Relaxed crystal structures

Mn5Si3O12 (I41/acd), relaxed in r2SCAN+U:
{"group": "I4_1/acd", "origin": 2, "cell": {"a": 11.994, "c": 11.526}, "sites": [["Mn", "16e", 0.1281, 0, 0.25], ["Mn", "8b", 0, 0.25, 0.125], ["Mn", "16c", 0, 0, 0], ["Si", "16e", 0.3746, 0, 0.25], ["Si", "8a", 0, 0.25, 0.375], ["O", "32g", 0.036, 0.0479, 0.653], ["O", "32g", 0.6584, 0.0387, 0.0541], ["O", "32g", 0.0541, 0.6598, 0.0338]]}

Mn15O16 (P4/mmm), relaxed in r2SCAN+U:
{"group": "P4/mmm", "cell": {"a": 6.23, "c": 8.886}, "sites": [["Mn", "1c", 0.5, 0.5, 0], ["Mn", "2f", 0, 0.5, 0], ["Mn", "8r", 0.2481, 0.2481, 0.2451], ["Mn", "1b", 0, 0, 0.5], ["Mn", "1d", 0.5, 0.5, 0.5], ["Mn", "2e", 0, 0.5, 0.5], ["O", "4j", 0.2788, 0.2788, 0], ["O", "2g", 0, 0, 0.2848], ["O", "2h", 0.5, 0.5, 0.2607], ["O", "4i", 0, 0.5, 0.2478], ["O", "4k", 0.2436, 0.2436, 0.5]]}

Mn15O16 (Cmmm), relaxed in r2SCAN+U:
{"group": "Cmmm", "cell": {"a": 8.892, "b": 8.736, "c": 8.893}, "sites": [["Mn", "2b", 0.5, 0, 0], ["Mn", "4e", 0.25, 0.25, 0], ["Mn", "8o", 0.2492, 0, 0.2466], ["Mn", "8n", 0, 0.2465, 0.243], ["Mn", "2d", 0, 0, 0.5], ["Mn", "2c", 0.5, 0, 0.5], ["Mn", "4f", 0.25, 0.25, 0.5], ["O", "4g", 0.2808, 0, 0], ["O", "4i", 0, 0.2771, 0], ["O", "4k", 0, 0, 0.2832], ["O", "4l", 0, 0.5, 0.2604], ["O", "8m", 0.25, 0.25, 0.2481], ["O", "4h", 0.2568, 0, 0.5], ["O", "4j", 0, 0.2298, 0.5]]}

Mn11O12 (P4/nmm), relaxed in r2SCAN+U:
{"group": "P4/nmm", "origin": 2, "cell": {"a": 6.107, "c": 13.716}, "sites": [["Mn", "2c", 0.25, 0.25, 0.1652], ["Mn", "2c", 0.25, 0.25, 0.4978], ["Mn", "4f", 0.75, 0.25, 0.165], ["Mn", "2b", 0.75, 0.25, 0.5], ["Mn", "4d", 0, 0, 0], ["Mn", "8j", -0.0047, -0.0047, 0.3277], ["O", "2c", 0.25, 0.25, 0.0048], ["O", "2c", 0.25, 0.25, 0.3375], ["O", "2c", 0.25, 0.25, 0.6576], ["O", "8j", 0.0251, 0.0251, 0.1671], ["O", "4e", 0, 0, 0.5], ["O", "2a", 0.75, 0.25, 0], ["O", "4f", 0.75, 0.25, 0.3319]]}

Mn15Si8O32 (P1), relaxed in r2SCAN+U:
{"group": "P1", "cell": {"a": 9.761, "b": 10.526, "c": 6.214, "alpha": 90.94, "beta": 89.54, "gamma": 91.09}, "sites": [["Mn", "1a", 0, 0, 0.5], ["Mn", "1a", 0.9869, 0.2791, 0.2389], ["Mn", "1a", 0.4993, 0.001, -0.0037], ["Mn", "1a", 0.4991, 0.0033, 0.4939], ["Mn", "1a", 0.251, 0.5005, -0.0045], ["Mn", "1a", 0.7465, 0.5022, -0.0106], ["Mn", "1a", 0.2512, 0.499, 0.4947], ["Mn", "1a", 0.7452, 0.5057, 0.4946], ["Mn", "1a", 0.4868, 0.2803, 0.2414], ["Mn", "1a", 0.0105, 0.7246, 0.7593], ["Mn", "1a", 0.5086, 0.7248, 0.7455], ["Mn", "1a", 0.2341, 0.2154, 0.7715], ["Mn", "1a", 0.744, 0.2163, 0.7426], ["Mn", "1a", 0.2503, 0.7856, 0.2484], ["Mn", "1a", 0.7623, 0.7878, 0.2225], ["Si", "1a", 0.2024, 0.0952, 0.2596], ["Si", "1a", 0.7149, 0.1076, 0.2448], ["Si", "1a", 0.2837, 0.9016, 0.7439], ["Si", "1a", 0.7923, 0.9088, 0.7335], ["Si", "1a", 0.4616, 0.4022, 0.7393], ["Si", "1a", 0.9637, 0.4061, 0.736], ["Si", "1a", 0.0328, 0.5906, 0.2501], ["Si", "1a", 0.5349, 0.6003, 0.2463], ["O", "1a", 0.3689, 0.0905, 0.2504], ["O", "1a", 0.8794, 0.1211, 0.2573], ["O", "1a", 0.1208, 0.8946, 0.7295], ["O", "1a", 0.6256, 0.9156, 0.7358], ["O", "1a", 0.1288, 0.4056, 0.7428], ["O", "1a", 0.6276, 0.4052, 0.739], ["O", "1a", 0.3688, 0.5955, 0.2478], ["O", "1a", 0.868, 0.5938, 0.2436], ["O", "1a", 0.0942, 0.4424, 0.2464], ["O", "1a", 0.601, 0.4562, 0.2428], ["O", "1a", 0.3966, 0.5467, 0.7436], ["O", "1a", 0.8963, 0.5491, 0.7412], ["O", "1a", 0.3511, 0.0479, 0.7538], ["O", "1a", 0.8642, 0.052, 0.7197], ["O", "1a", 0.131, 0.9524, 0.2686], ["O", "1a", 0.6519, 0.9604, 0.237], ["O", "1a", 0.1428, 0.1888, 0.078], ["O", "1a", 0.6421, 0.17, 0.0344], ["O", "1a", 0.1301, 0.15, 0.4867], ["O", "1a", 0.6355, 0.1705, 0.4543], ["O", "1a", 0.3625, 0.837, 0.534], ["O", "1a", 0.8665, 0.8535, 0.507], ["O", "1a", 0.354, 0.8362, 0.9548], ["O", "1a", 0.8471, 0.8195, 0.9205], ["O", "1a", 0.3906, 0.3355, 0.9501], ["O", "1a", 0.8907, 0.3368, 0.9431], ["O", "1a", 0.3868, 0.3351, 0.5307], ["O", "1a", 0.8946, 0.3414, 0.5173], ["O", "1a", 0.1064, 0.6547, 0.4615], ["O", "1a", 0.609, 0.6685, 0.4552], ["O", "1a", 0.1085, 0.656, 0.0427], ["O", "1a", 0.6047, 0.6675, 0.0358]]}

Mn15O16 (I41/amd), relaxed in r2SCAN+U:
{"group": "I4_1/amd", "origin": 2, "cell": {"a": 8.896, "c": 17.459}, "sites": [["Mn", "8e", 0, 0.25, 0.1267], ["Mn", "4b", 0, 0.25, 0.375], ["Mn", "8c", 0, 0, 0], ["Mn", "8d", 0, 0, 0.5], ["Mn", "16h", 0, 0.5078, 0.2489], ["Mn", "16g", 0.2477, 0.4977, 0.875], ["O", "8e", 0, 0.25, 0.0149], ["O", "8e", 0, 0.25, 0.2409], ["O", "16f", 0.247, 0, 0], ["O", "16h", 0, 0.4683, 0.1261], ["O", "16h", 0, 0.4913, 0.3755]]}

Mn15O16 (Pmm2), relaxed in r2SCAN+U:
{"group": "Pmm2", "cell": {"a": 3.065, "b": 12.279, "c": 18.444}, "sites": [["Mn", "1c", 0.5, 0, 0.058], ["Mn", "2g", 0, 0.2378, 0.0141], ["Mn", "1b", 0, 0.5, -0.0039], ["Mn", "2h", 0.5, 0.3781, 0.1245], ["Mn", "1a", 0, 0, 0.2277], ["Mn", "2g", 0, 0.2374, 0.2348], ["Mn", "1b", 0, 0.5, 0.2516], ["Mn", "2h", 0.5, 0.1221, 0.3692], ["Mn", "2h", 0.5, 0.3702, 0.3699], ["Mn", "1a", 0, 0, 0.4984], ["Mn", "2g", 0, 0.2494, 0.4974], ["Mn", "1b", 0, 0.5, 0.4962], ["Mn", "2h", 0.5, 0.1254, 0.6233], ["Mn", "2h", 0.5, 0.3754, 0.624], ["Mn", "1a", 0, 0, 0.7489], ["Mn", "2g", 0, 0.2479, 0.7505], ["Mn", "1b", 0, 0.5, 0.7517], ["Mn", "2h", 0.5, 0.1196, 0.8825], ["Mn", "2h", 0.5, 0.3691, 0.8777], ["O", "2h", 0.5, 0.1359, 0.9935], ["O", "2h", 0.5, 0.3786, -0.0016], ["O", "1a", 0, 0, 0.1218], ["O", "2g", 0, 0.2759, 0.1248], ["O", "1b", 0, 0.5, 0.1248], ["O", "2h", 0.5, 0.1229, 0.2547], ["O", "2h", 0.5, 0.3751, 0.2504], ["O", "1a", 0, 0, 0.3812], ["O", "2g", 0, 0.2485, 0.3778], ["O", "1b", 0, 0.5, 0.374], ["O", "2h", 0.5, 0.1259, 0.5016], ["O", "2h", 0.5, 0.3759, 0.4989], ["O", "1a", 0, 0, 0.6219], ["O", "2g", 0, 0.2522, 0.6226], ["O", "1b", 0, 0.5, 0.6232], ["O", "2h", 0.5, 0.1255, 0.7426], ["O", "2h", 0.5, 0.3757, 0.7474], ["O", "1a", 0, 0, 0.864], ["O", "2g", 0, 0.2488, 0.8683], ["O", "1b", 0, 0.5, 0.8733]]}
